Relaxed structures from a DFT study of one CO molecule in organosilicate glass (SiCOH) with two methyl groups to three Si (modelled as Si27C18O45H54)

They can include metastable forms, forms that only their symmetry keeps from distorting, and reference structures, such as a clean host or a free molecule. Many lattices were held, and may come from another functional. Learned potentials proposed many of the starting structures, and made any amorphous part.

A cell of the film with one added CO (19 C, 54 H, 46 O and 27 Si atoms), relaxed in r2SCAN+rVV10:
146
Lattice="12.0142 -0.9735 0.2358 -0.9962 12.2226 0.3549 0.2379 0.334 12.0871" pbc="T T T"
O 0.558 6.166 0.346
H 1.145 8.918 0.331
H 6.193 2.998 0.481
H 3.611 1.703 0.624
Si 2.038 5.558 0.577
H 7.889 2.717 0.906
O 4.152 8.789 0.944
H 10.061 9.681 1.407
Si 11.227 5.459 1.452
H 9.295 11.265 1.604
O 7.934 6 1.773
H -0.419 8.735 2.056
C 9.812 10.463 2.134
O 10.787 4.073 2.188
O 2.323 5.411 2.156
H 11.455 1.024 2.372
O 5.781 7.343 2.422
Si 4.652 8.499 2.441
H 9.726 1.325 2.547
C -0.561 7.739 2.488
H 10.745 10.88 2.523
Si 7.287 6.988 2.864
O 8.154 8.337 3.009
H 1.59 9.775 2.956
C 10.692 1.405 3.058
H 0.295 7.52 3.136
O 5.239 9.869 3.067
H 7.336 3.697 3.331
H 3.39 2.781 3.371
H 10.57 6.8 3.371
O 3.432 7.99 3.371
H 0.669 11.207 3.444
Si 11.039 3.152 3.512
Si 8.783 9.756 3.486
H 7.635 1.969 3.607
Si 2.082 4.861 3.666
C 1.482 10.537 3.732
O 0.563 4.306 3.779
H 2.408 11.121 3.751
H 5.803 0.296 3.909
H 10.664 0.756 3.939
O 7.555 10.741 3.931
H 4.355 4.139 3.975
H 1.129 2.026 4.105
C 7.377 2.915 4.095
C 3.386 3.63 4.061
O 7.271 6.182 4.256
Si 6.026 10.403 4.393
H 0.654 0.368 4.504
H 6.377 2.802 4.524
C 6.141 -0.36 4.718
O 10.066 3.642 4.716
O 2.227 6.11 4.709
C 1.249 1.227 4.835
O 9.7 9.492 4.803
H 2.297 0.918 4.857
Si 3.096 7.455 4.865
H 3.292 3.255 5.084
H 6.764 0.229 5.396
Si 8.617 3.331 5.394
O -0.286 9.02 5.423
Si 1.167 9.75 5.371
O 6.1 9.192 5.491
H 4.261 11.531 5.632
Si 7.941 6.203 5.731
O 9.34 7.005 5.682
O 4.45 7.163 5.709
O 2.272 8.589 5.656
Si 10.165 8.38 5.879
O 8.182 4.687 6.206
H 7.973 11.185 6.426
Si 0.633 1.698 6.499
O 8.705 2.122 6.464
Si 5.649 7.973 6.451
O 11.059 1.02 6.643
O 1.269 10.84 6.561
O 6.893 6.96 6.707
H 4.619 4.971 6.872
H 5.856 3.724 7.045
O 1.381 3.022 7.096
Si 9.561 0.999 7.272
H 1.189 6.132 7.311
O 9.939 8.977 7.357
O 0.874 0.45 7.524
H 4.187 3.389 7.538
C 4.968 4.158 7.514
C 7.845 11.544 7.452
H 6.785 11.485 7.712
H 2.827 5.761 7.852
O 5.193 8.498 7.909
H 3.861 0.36 8.047
Si 0.827 11.36 8.044
C 1.772 5.686 8.124
H 8.396 10.85 8.094
O 6.257 1.217 8.218
H 11.099 6.311 8.28
Si 1.209 3.961 8.423
O -0.039 10.203 8.792
O 9.602 1.395 8.852
Si 10.479 8.602 8.858
H 1.606 6.288 9.025
H 9.498 6.362 9.02
C 2.346 11.801 8.966
O 11.656 3.041 9.072
C 10.51 6.779 9.077
H 3.029 10.954 9.085
Si 5.418 4.711 9.219
C 6.355 1.115 9.346
O 5.373 6.325 9.393
Si 5.552 7.92 9.394
O 2.038 3.229 9.627
O 6.9 4.134 9.552
O 7.069 8.328 9.761
Si 10.385 2.415 9.855
O 9.488 9.368 9.893
H 2.103 12.209 9.95
H 10.943 6.471 10.034
O 9.393 3.639 10.23
O 4.427 4.092 10.35
O 4.538 8.624 10.437
H 7.334 11.408 10.563
H 1.466 9.136 10.655
Si 8.124 9.098 10.732
Si 7.945 4.088 10.79
Si 3.047 3.438 10.88
H 11.512 0.644 11.14
H 4.038 1.196 11.172
O 8.051 5.624 11.316
C 10.912 1.528 11.38
C 7.434 10.673 11.369
C 2.026 9.425 11.549
H 2.227 10.498 11.493
C 3.369 1.845 11.745
Si 3.594 8.494 11.75
H 6.448 10.518 11.821
H 2.437 1.301 11.936
H 7.297 1.955 11.865
H 10.039 1.206 11.957
H 11.509 2.193 12.015
O 2.364 4.455 11.951
O 3.353 6.907 12.021
O 8.514 8.116 11.976
H 8.093 11.104 12.127
C 7.398 2.999 12.175
O 10.353 6.235 12.442
Si 8.778 6.576 12.375

A cell of the film with one added CO (19 C, 54 H, 46 O and 27 Si atoms), relaxed in r2SCAN+rVV10:
146
Lattice="12.0142 -0.9735 0.2358 -0.9962 12.2226 0.3549 0.2379 0.334 12.0871" pbc="T T T"
H 6.182 2.717 0.276
O 0.56 6.261 0.383
H 1.21 9.006 0.383
C 5.377 -0.267 0.617
H 3.18 1.697 0.606
Si 2.024 5.601 0.56
H 7.868 2.503 0.782
O 4.214 8.809 0.975
Si 11.207 5.49 1.468
H 10.045 9.689 1.454
O 5.213 0.233 1.624
H 9.24 11.253 1.628
O 7.958 6.001 1.827
O 2.321 5.332 2.121
H -0.476 8.765 2.088
O 10.803 4.088 2.19
C 9.783 10.476 2.169
H 11.418 1.036 2.325
H 9.695 1.355 2.519
O 5.787 7.316 2.474
Si 4.673 8.485 2.478
H 10.708 10.923 2.543
C 11.386 6.795 2.75
Si 7.299 6.984 2.914
C 10.665 1.413 3.024
H 1.589 9.746 2.966
O 8.141 8.348 3.052
O 5.252 9.842 3.137
H 0.215 7.547 3.178
H 7.352 3.657 3.337
H 3.386 2.734 3.359
H 10.491 6.825 3.379
O 3.422 7.975 3.364
H 0.66 11.177 3.447
Si 11.036 3.148 3.504
Si 8.776 9.764 3.534
Si 2.084 4.818 3.644
H 7.623 1.93 3.652
C 1.474 10.509 3.74
O 0.562 4.274 3.773
H 2.399 11.096 3.763
H 10.633 0.749 3.893
H 1.078 1.975 4.045
C 3.385 3.586 4.046
H 4.354 4.091 3.956
O 7.552 10.747 4
H 5.765 0.257 4.063
C 7.38 2.891 4.118
O 7.295 6.177 4.305
H 0.617 0.327 4.504
H 6.377 2.804 4.548
Si 6.032 10.378 4.467
O 10.069 3.629 4.717
O 2.235 6.078 4.673
H 2.268 0.892 4.797
C 1.218 1.197 4.793
O 9.703 9.486 4.84
Si 3.089 7.428 4.855
H 3.29 3.216 5.07
C 5.132 11.802 5.194
Si 8.627 3.312 5.41
Si 1.162 9.726 5.381
H 6.756 0.153 5.526
O -0.293 9.002 5.453
O 6.137 9.147 5.539
O 4.445 7.145 5.701
O 2.259 8.554 5.653
Si 7.944 6.183 5.788
O 9.323 7.019 5.776
H 4.265 11.434 5.757
Si 10.166 8.387 5.929
O 8.202 4.662 6.236
Si 0.65 1.711 6.463
O 8.728 2.098 6.472
Si 5.638 7.931 6.478
O 1.277 10.821 6.565
H 7.831 11.151 6.597
O 11.056 0.923 6.667
H 4.877 4.916 6.799
O 6.861 6.899 6.757
O 1.334 3.108 6.963
H 5.733 3.421 7.189
H 1.185 6.257 7.16
Si 9.571 0.993 7.32
O 9.976 9.021 7.398
O 1.035 0.539 7.53
H 4.002 3.563 7.53
C 4.951 4.108 7.531
H 2.837 5.817 7.602
C 7.775 11.566 7.607
C 1.796 5.785 7.935
O 5.164 8.46 7.928
H 6.728 11.586 7.925
H 4.061 0.241 7.999
Si 0.906 11.395 8.048
Si 1.204 4.079 8.272
H 11.223 6.38 8.319
H 8.32 10.876 8.258
H 1.71 6.388 8.847
O -0.017 10.311 8.841
O 9.66 1.462 8.875
Si 10.526 8.654 8.899
C 2.482 11.734 8.927
O 11.664 3.183 8.962
H 3.089 10.83 9.043
H 9.626 6.38 9.066
C 10.623 6.834 9.116
Si 5.412 4.687 9.225
O 5.322 6.3 9.421
Si 5.548 7.891 9.41
O 2.056 3.367 9.467
O 6.922 4.167 9.513
O 7.082 8.276 9.744
Si 10.449 2.533 9.814
O 9.493 9.361 9.934
H 2.296 12.16 9.915
H 11.068 6.546 10.073
O 9.438 3.742 10.194
O 4.452 4.027 10.367
O 4.576 8.633 10.467
H 7.159 11.315 10.554
Si 8.111 9.063 10.735
H 1.512 9.239 10.705
Si 2.979 3.499 10.791
Si 7.96 4.079 10.752
H 11.678 0.823 11.076
H 3.773 1.198 11.174
C 11.055 1.686 11.334
O 7.993 5.567 11.404
C 7.395 10.627 11.372
H 2.318 10.573 11.549
H 7.432 1.827 11.573
C 2.088 9.505 11.597
H 2.092 1.403 11.704
C 3.075 1.883 11.665
O 2.302 4.562 11.818
Si 3.634 8.535 11.784
H 10.21 1.327 11.932
H 6.476 10.435 11.933
H 11.643 2.371 11.956
C 7.432 2.834 12.005
O 8.479 8.081 11.986
H 8.107 11.13 12.034
O 3.363 6.958 12.065
O 10.334 6.221 12.441
Si 8.755 6.55 12.407

A cell of the film with one added CO (19 C, 54 H, 46 O and 27 Si atoms), relaxed in r2SCAN+rVV10:
146
Lattice="12.0142 -0.9735 0.2358 -0.9962 12.2226 0.3549 0.2379 0.334 12.0871" pbc="T T T"
O 0.548 6.058 0.346
H 1.116 8.906 0.355
H 7.645 2.078 0.51
H 3.44 1.57 0.553
Si 2.051 5.514 0.596
O 4.151 8.833 0.948
O 5.301 4.676 1.355
Si 11.224 5.407 1.447
H 10.047 9.767 1.461
C 5.095 3.577 1.552
H 9.239 11.331 1.639
O 8.017 6.022 1.907
H -0.45 8.732 1.928
O 2.3 5.313 2.176
C 9.78 10.55 2.178
O 10.782 4.07 2.26
O 5.832 7.426 2.402
C -0.543 7.754 2.411
Si 4.667 8.543 2.44
H 11.381 1.045 2.457
H 10.704 10.996 2.557
H 9.66 1.367 2.65
Si 7.309 7.05 2.917
H 0.35 7.587 3.024
H 1.572 9.804 2.952
O 8.179 8.396 3.059
O 5.22 9.923 3.078
C 10.63 1.428 3.154
H 10.619 6.822 3.333
H 7.41 3.728 3.385
O 3.457 7.996 3.361
H 0.62 11.22 3.426
Si 8.774 9.828 3.539
H 3.412 2.787 3.569
Si 11.014 3.17 3.598
H 7.633 1.998 3.715
Si 2.055 4.857 3.717
C 1.445 10.569 3.724
H 2.36 11.171 3.743
H 5.787 0.359 3.925
O 0.543 4.298 3.856
H 10.601 0.772 4.03
O 7.528 10.787 3.99
H 1.089 2.011 4.09
C 7.392 2.964 4.17
C 3.345 3.656 4.229
H 4.314 4.169 4.215
O 7.213 6.27 4.322
Si 5.988 10.451 4.417
H 0.616 0.363 4.532
H 6.374 2.901 4.565
C 6.097 -0.311 4.733
O 2.182 6.165 4.686
H 2.266 0.916 4.845
C 1.219 1.226 4.834
O 10.064 3.699 4.803
Si 3.083 7.485 4.854
O 9.7 9.57 4.851
H 3.163 3.313 5.25
H 6.709 0.26 5.436
O -0.308 9.034 5.416
Si 1.14 9.778 5.362
Si 8.614 3.395 5.482
O 6.037 9.237 5.513
O 2.268 8.636 5.631
H 4.2 11.579 5.618
O 9.3 7.08 5.722
O 4.422 7.176 5.72
Si 7.906 6.273 5.787
Si 10.156 8.435 5.908
O 8.157 4.76 6.262
Si 0.64 1.734 6.501
Si 5.596 8.014 6.471
O 8.718 2.203 6.571
O 1.22 10.857 6.563
H 7.801 11.265 6.576
O 11.053 1.007 6.676
H 5.051 4.844 6.723
O 6.855 7.028 6.762
O 1.372 3.094 7.033
H 5.714 3.285 7.23
H 1.233 6.232 7.23
Si 9.578 1.062 7.358
O 9.961 9.034 7.39
H 3.999 3.637 7.475
C 5.001 4.073 7.497
O 0.962 0.534 7.561
H 2.898 5.805 7.628
C 7.761 11.647 7.601
O 5.116 8.537 7.923
H 6.714 11.677 7.922
H 4 0.256 8.022
C 1.868 5.767 7.99
Si 0.851 11.398 8.059
H 8.294 10.926 8.227
Si 1.276 4.064 8.345
H 11.205 6.366 8.286
O -0.054 10.295 8.847
O 9.714 1.476 8.925
H 1.805 6.377 8.9
Si 10.493 8.633 8.888
C 2.428 11.73 8.935
O 11.741 3.182 9.046
H 9.592 6.355 8.994
H 3.04 10.827 9.025
C 10.588 6.809 9.075
Si 5.455 4.709 9.169
O 5.243 6.313 9.333
O 7.005 4.307 9.433
Si 5.482 7.903 9.384
O 2.134 3.346 9.532
O 7.018 8.249 9.739
Si 10.5 2.55 9.867
O 9.445 9.31 9.93
H 2.243 12.131 9.933
H 11.01 6.506 10.038
O 9.49 3.777 10.193
O 4.564 4.002 10.34
O 4.502 8.605 10.459
H 7.122 11.211 10.637
Si 7.966 3.99 10.699
Si 8.078 8.972 10.742
H 1.444 9.114 10.679
Si 3.118 3.436 10.816
H 7.652 1.59 11.043
H 4.03 1.162 11.078
H 11.654 0.816 11.163
C 11.064 1.707 11.406
C 7.394 10.524 11.445
H 2.181 10.492 11.512
C 3.311 1.787 11.615
C 7.4 2.49 11.616
O 7.935 5.327 11.62
C 1.997 9.416 11.573
H 2.355 1.255 11.656
H 6.319 2.489 11.77
Si 3.573 8.503 11.784
O 2.478 4.449 11.917
O 8.454 7.916 11.92
H 10.205 1.389 12.007
H 11.677 2.377 12.019
O 3.337 6.928 12.105
H 6.502 10.339 12.052
H 8.14 11.027 12.066
O 10.33 6.112 12.432
Si 8.746 6.425 12.453

A cell of the film with one added CO (19 C, 54 H, 46 O and 27 Si atoms), relaxed in r2SCAN+rVV10:
146
Lattice="12.0142 -0.9735 0.2358 -0.9962 12.2226 0.3549 0.2379 0.334 12.0871" pbc="T T T"
H 6.211 2.751 0.313
O 0.577 6.257 0.39
H 1.226 8.991 0.396
C 5.399 -0.261 0.635
H 3.182 1.689 0.601
Si 2.04 5.595 0.561
H 7.902 2.526 0.797
O 4.24 8.795 0.969
H 10.053 9.688 1.441
Si 11.225 5.496 1.475
O 5.215 0.252 1.633
H 9.246 11.251 1.624
O 7.974 5.998 1.821
O 2.344 5.33 2.121
H -0.461 8.773 2.093
O 10.813 4.098 2.201
C 9.794 10.473 2.16
H 11.432 1.045 2.313
H 9.709 1.361 2.515
O 5.806 7.309 2.483
Si 4.694 8.479 2.475
H 10.72 10.922 2.53
C 11.411 6.802 2.754
Si 7.32 6.977 2.915
C 10.682 1.417 3.017
H 1.616 9.75 2.972
O 8.162 8.341 3.054
O 5.278 9.841 3.122
H 0.247 7.558 3.174
H 3.407 2.733 3.365
H 7.365 3.652 3.356
H 10.521 6.826 3.392
O 3.442 7.979 3.365
H 0.667 11.168 3.45
Si 11.053 3.149 3.506
Si 8.795 9.76 3.53
Si 2.102 4.817 3.644
H 7.635 1.926 3.675
C 1.489 10.511 3.745
O 0.581 4.273 3.769
H 2.406 11.111 3.771
H 10.653 0.747 3.881
H 1.09 1.973 4.05
C 3.403 3.586 4.05
H 4.373 4.091 3.959
O 7.573 10.743 3.998
H 5.779 0.253 4.058
C 7.396 2.888 4.14
O 7.324 6.165 4.303
H 0.631 0.324 4.505
Si 6.051 10.374 4.458
H 6.395 2.805 4.575
O 10.091 3.621 4.727
O 2.251 6.079 4.67
H 2.281 0.89 4.8
C 1.232 1.193 4.797
O 9.728 9.488 4.833
Si 3.107 7.427 4.854
H 3.307 3.218 5.074
C 5.148 11.796 5.187
Si 8.65 3.311 5.425
Si 1.181 9.726 5.386
H 6.77 0.146 5.521
O -0.274 9.003 5.46
O 6.151 9.141 5.53
O 4.462 7.139 5.7
O 2.278 8.552 5.654
H 4.282 11.425 5.749
Si 7.967 6.181 5.788
O 9.342 7.023 5.775
Si 10.185 8.392 5.928
O 8.23 4.665 6.246
Si 0.665 1.705 6.467
O 8.75 2.1 6.491
Si 5.655 7.928 6.473
O 1.298 10.818 6.572
H 7.838 11.153 6.599
O 11.07 0.908 6.675
H 4.907 4.907 6.797
O 6.88 6.898 6.752
O 1.344 3.106 6.962
H 5.75 3.408 7.197
H 1.194 6.253 7.151
Si 9.586 0.985 7.332
O 9.988 9.029 7.394
O 1.057 0.536 7.536
H 4.018 3.563 7.528
C 4.971 4.101 7.532
H 2.846 5.821 7.602
C 7.779 11.564 7.61
C 1.804 5.785 7.93
O 5.183 8.459 7.923
H 6.73 11.591 7.921
H 4.078 0.229 8.017
Si 0.923 11.389 8.055
Si 1.214 4.079 8.269
H 11.22 6.38 8.313
H 8.315 10.869 8.262
H 1.711 6.391 8.84
O -0.006 10.305 8.841
O 9.681 1.447 8.889
Si 10.533 8.657 8.896
C 2.496 11.719 8.94
O 11.673 3.182 8.957
H 9.619 6.388 9.05
C 10.618 6.835 9.108
H 3.101 10.813 9.051
Si 5.425 4.684 9.227
O 5.339 6.298 9.417
Si 5.561 7.89 9.407
O 2.066 3.369 9.466
O 6.931 4.16 9.526
Si 10.466 2.53 9.819
O 7.091 8.279 9.751
O 9.5 9.366 9.931
H 2.31 12.139 9.93
H 11.056 6.541 10.067
O 9.45 3.735 10.193
O 4.46 4.03 10.369
O 4.58 8.629 10.459
H 7.12 11.299 10.559
Si 8.122 9.068 10.738
H 1.522 9.23 10.717
Si 2.989 3.497 10.789
Si 7.977 4.083 10.758
H 11.705 0.834 11.09
H 3.806 1.206 11.168
C 11.083 1.7 11.343
O 8.021 5.579 11.391
C 7.405 10.631 11.378
H 7.438 1.844 11.608
C 2.1 9.495 11.608
H 2.326 10.564 11.562
H 2.115 1.383 11.677
C 3.092 1.877 11.654
O 2.31 4.554 11.822
Si 3.649 8.527 11.781
H 10.244 1.348 11.953
H 11.676 2.392 11.951
C 7.453 2.856 12.029
O 8.497 8.089 11.989
H 6.514 10.434 11.983
H 8.136 11.16 11.996
O 3.378 6.948 12.059
O 10.356 6.234 12.445
Si 8.776 6.558 12.405

A cell of the film with one added CO (19 C, 54 H, 46 O and 27 Si atoms), relaxed in r2SCAN+rVV10:
146
Lattice="12.0142 -0.9735 0.2358 -0.9962 12.2226 0.3549 0.2379 0.334 12.0871" pbc="T T T"
O 0.523 6.238 0.301
H 6.231 2.958 0.462
Si 1.986 5.579 0.492
H 3.482 1.754 0.575
H 7.938 2.78 0.899
O 4.136 8.797 0.875
Si 11.183 5.508 1.398
H 10.087 9.682 1.416
H 9.243 11.23 1.538
O 7.893 6.001 1.706
H -0.439 8.762 2.042
O 10.738 4.11 2.106
O 2.286 5.36 2.061
C 9.779 10.472 2.111
H 11.385 1.057 2.241
H 9.658 1.36 2.425
O 5.748 7.346 2.374
Si 4.62 8.502 2.376
H 10.679 10.945 2.514
C 11.401 6.792 2.693
Si 7.256 6.988 2.805
C 10.625 1.428 2.934
H 1.56 9.757 2.875
O 8.124 8.336 2.953
O 5.193 9.871 3.014
H 0.221 7.52 3.124
H 3.339 2.76 3.321
H 7.259 3.696 3.269
H 10.503 6.836 3.318
O 3.39 7.981 3.286
H 0.604 11.171 3.348
Si 10.98 3.166 3.417
Si 8.742 9.754 3.45
H 7.562 1.968 3.537
Si 2.028 4.844 3.58
C 1.43 10.521 3.646
O 0.504 4.302 3.691
H 2.344 11.125 3.666
H 10.596 0.766 3.805
H 5.758 0.291 3.874
H 4.296 4.125 3.919
O 7.508 10.733 3.892
H 1.049 2.007 3.985
C 7.309 2.912 4.03
C 3.327 3.616 4.002
O 7.253 6.174 4.192
Si 5.976 10.395 4.346
H 0.584 0.352 4.411
H 6.314 2.799 4.472
O 10.005 3.639 4.626
O 2.171 6.105 4.608
H 2.23 0.91 4.733
C 1.182 1.216 4.722
Si 3.049 7.442 4.777
O 9.647 9.485 4.773
H 3.224 3.252 5.028
C 5.09 11.848 5.032
Si 8.563 3.321 5.317
Si 1.127 9.742 5.29
H 6.699 0.206 5.373
O -0.327 9.016 5.369
O 6.046 9.175 5.434
O 4.4 7.139 5.625
O 2.231 8.579 5.571
H 4.198 11.508 5.574
Si 7.904 6.19 5.675
O 9.3 6.997 5.653
Si 10.126 8.372 5.843
O 8.141 4.672 6.144
Si 0.588 1.702 6.391
O 8.657 2.105 6.377
Si 5.593 7.946 6.38
H 7.887 11.167 6.395
O 1.243 10.844 6.468
O 11.009 1.003 6.555
O 6.839 6.937 6.638
H 4.706 4.931 6.809
O 1.332 3.037 6.966
H 5.83 3.59 7.061
Si 9.517 0.996 7.199
H 1.167 6.151 7.196
O 9.917 8.968 7.323
O 0.862 0.47 7.425
C 7.791 11.541 7.418
H 4.126 3.412 7.508
C 4.967 4.113 7.486
H 2.813 5.745 7.684
H 6.737 11.498 7.709
O 5.133 8.452 7.843
H 3.888 0.36 7.872
Si 0.82 11.385 7.949
C 1.765 5.691 7.99
H 8.353 10.852 8.055
H 11.155 6.331 8.237
Si 1.187 3.973 8.299
O -0.037 10.24 8.726
C 6.302 1.117 8.783
O 9.577 1.417 8.771
Si 10.491 8.609 8.817
C 2.362 11.835 8.831
H 1.64 6.294 8.898
O 11.639 3.061 8.968
H 9.564 6.347 8.999
C 10.566 6.788 9.04
H 3.029 10.978 8.97
Si 5.412 4.681 9.188
O 5.403 6.299 9.349
Si 5.552 7.898 9.322
H 3.147 0.064 9.448
O 2.032 3.238 9.489
O 6.88 4.078 9.54
O 7.07 8.346 9.639
Si 10.384 2.422 9.769
O 6.21 0.852 9.885
O 9.499 9.355 9.864
H 11.018 6.495 9.993
O 9.399 3.641 10.18
O 4.395 4.091 10.315
O 4.558 8.602 10.384
H 1.487 9.147 10.54
H 7.463 11.467 10.499
Si 8.099 9.106 10.649
Si 2.982 3.462 10.787
Si 7.952 4.074 10.755
H 11.542 0.633 10.994
H 3.882 1.19 11.155
O 8.043 5.62 11.249
C 10.945 1.51 11.266
C 7.415 10.691 11.27
C 2.038 9.448 11.435
H 2.257 10.517 11.357
H 6.373 10.575 11.586
C 3.238 1.883 11.7
Si 3.588 8.498 11.678
O 2.254 4.508 11.8
H 10.086 1.169 11.855
H 2.283 1.384 11.901
H 7.411 1.942 11.894
H 11.553 2.163 11.901
O 8.424 8.124 11.912
O 3.323 6.918 11.962
H 7.991 11.041 12.131
C 7.454 3 12.169
Si 8.736 6.595 12.311
H 1.378 9.306 12.297
O 10.321 6.305 12.387

A cell of the film with one added CO (19 C, 54 H, 46 O and 27 Si atoms), relaxed in r2SCAN+rVV10:
146
Lattice="12.0142 -0.9735 0.2358 -0.9962 12.2226 0.3549 0.2379 0.334 12.0871" pbc="T T T"
H 6.201 2.793 0.403
H 1.201 9.009 0.427
O 0.558 6.297 0.479
H 3.144 1.727 0.641
Si 2.014 5.612 0.606
C 5.359 -0.251 0.705
H 7.897 2.56 0.864
O 4.207 8.815 1.006
Si 11.187 5.524 1.532
H 10.047 9.714 1.497
O 5.143 0.282 1.686
H 9.213 11.265 1.658
O 7.945 6.018 1.85
O 10.764 4.12 2.241
O 2.351 5.31 2.153
H -0.52 8.795 2.172
C 9.766 10.499 2.207
H 11.393 1.067 2.335
H 9.672 1.385 2.542
O 5.777 7.329 2.517
Si 4.663 8.497 2.511
H 10.679 10.965 2.588
C 11.348 6.82 2.823
Si 7.292 6.995 2.946
C 10.645 1.435 3.042
H 1.58 9.758 3.004
O 8.131 8.362 3.084
O 5.241 9.859 3.165
H 0.177 7.571 3.251
H 3.387 2.733 3.444
H 7.323 3.657 3.413
O 3.411 7.99 3.396
Si 11.019 3.165 3.539
H 10.452 6.837 3.451
H 0.621 11.171 3.479
Si 8.762 9.778 3.569
H 7.613 1.932 3.72
Si 2.078 4.822 3.679
O 0.552 4.287 3.787
C 1.447 10.521 3.775
H 2.36 11.127 3.799
H 10.616 0.76 3.903
H 4.342 4.099 4.042
O 7.537 10.756 4.041
H 5.759 0.273 4.099
H 1.051 1.98 4.082
C 3.371 3.594 4.12
C 7.368 2.889 4.192
O 7.3 6.183 4.334
H 0.593 0.331 4.537
Si 6.015 10.387 4.502
H 6.372 2.793 4.635
O 2.213 6.095 4.695
H 2.243 0.897 4.828
C 1.194 1.2 4.828
O 10.067 3.628 4.771
Si 3.074 7.439 4.884
O 9.697 9.5 4.869
H 3.256 3.237 5.147
C 5.111 11.809 5.229
Si 1.15 9.74 5.42
Si 8.626 3.321 5.47
O -0.305 9.018 5.506
H 6.724 0.15 5.579
O 6.116 9.152 5.569
O 4.427 7.148 5.732
O 2.248 8.567 5.684
Si 7.936 6.196 5.823
O 9.31 7.04 5.819
H 4.232 11.439 5.774
Si 10.153 8.408 5.968
O 8.201 4.68 6.279
Si 0.63 1.711 6.5
O 8.726 2.121 6.549
Si 5.619 7.936 6.509
O 1.276 10.835 6.602
H 7.783 11.17 6.635
O 11.034 0.906 6.711
O 6.844 6.906 6.785
H 4.81 4.937 6.866
O 1.303 3.116 6.991
H 5.759 3.491 7.215
H 1.146 6.257 7.169
Si 9.555 0.991 7.377
O 9.957 9.053 7.431
O 1.031 0.547 7.57
H 4.029 3.525 7.592
C 4.945 4.124 7.583
H 2.8 5.835 7.626
C 7.737 11.575 7.649
H 4.054 0.243 8.045
C 1.757 5.798 7.952
O 5.146 8.464 7.96
H 6.692 11.604 7.973
Si 0.899 11.402 8.087
Si 1.178 4.089 8.298
H 11.173 6.395 8.336
H 8.278 10.873 8.29
O 9.661 1.436 8.938
H 1.66 6.408 8.858
Si 10.507 8.675 8.93
O -0.027 10.313 8.87
O 11.639 3.186 8.995
C 2.472 11.737 8.972
H 9.572 6.416 9.074
C 10.577 6.852 9.133
H 3.077 10.832 9.089
Si 5.399 4.7 9.28
Si 5.543 7.909 9.444
O 2.039 3.383 9.49
O 5.34 6.315 9.467
O 6.894 4.151 9.588
O 7.072 8.315 9.772
Si 10.439 2.528 9.862
O 9.484 9.389 9.971
H 2.285 12.164 9.959
H 11.012 6.548 10.09
O 9.417 3.728 10.236
O 4.418 4.067 10.419
O 4.562 8.643 10.5
H 7.156 11.35 10.591
H 1.493 9.228 10.749
Si 2.945 3.526 10.823
Si 7.952 4.09 10.811
Si 8.1 9.095 10.77
H 11.682 0.836 11.131
H 3.776 1.244 11.211
C 11.063 1.703 11.386
O 8.01 5.596 11.419
C 7.389 10.66 11.408
C 2.072 9.504 11.635
H 2.297 10.573 11.577
H 2.083 1.409 11.718
C 3.057 1.91 11.694
H 7.404 1.867 11.7
O 2.244 4.586 11.838
Si 3.623 8.54 11.818
H 10.226 1.353 12
H 11.661 2.395 11.99
O 8.465 8.109 12.018
H 6.471 10.473 11.973
C 7.435 2.884 12.107
O 3.354 6.962 12.099
H 8.106 11.159 12.067
Si 8.753 6.58 12.437
O 10.336 6.265 12.486
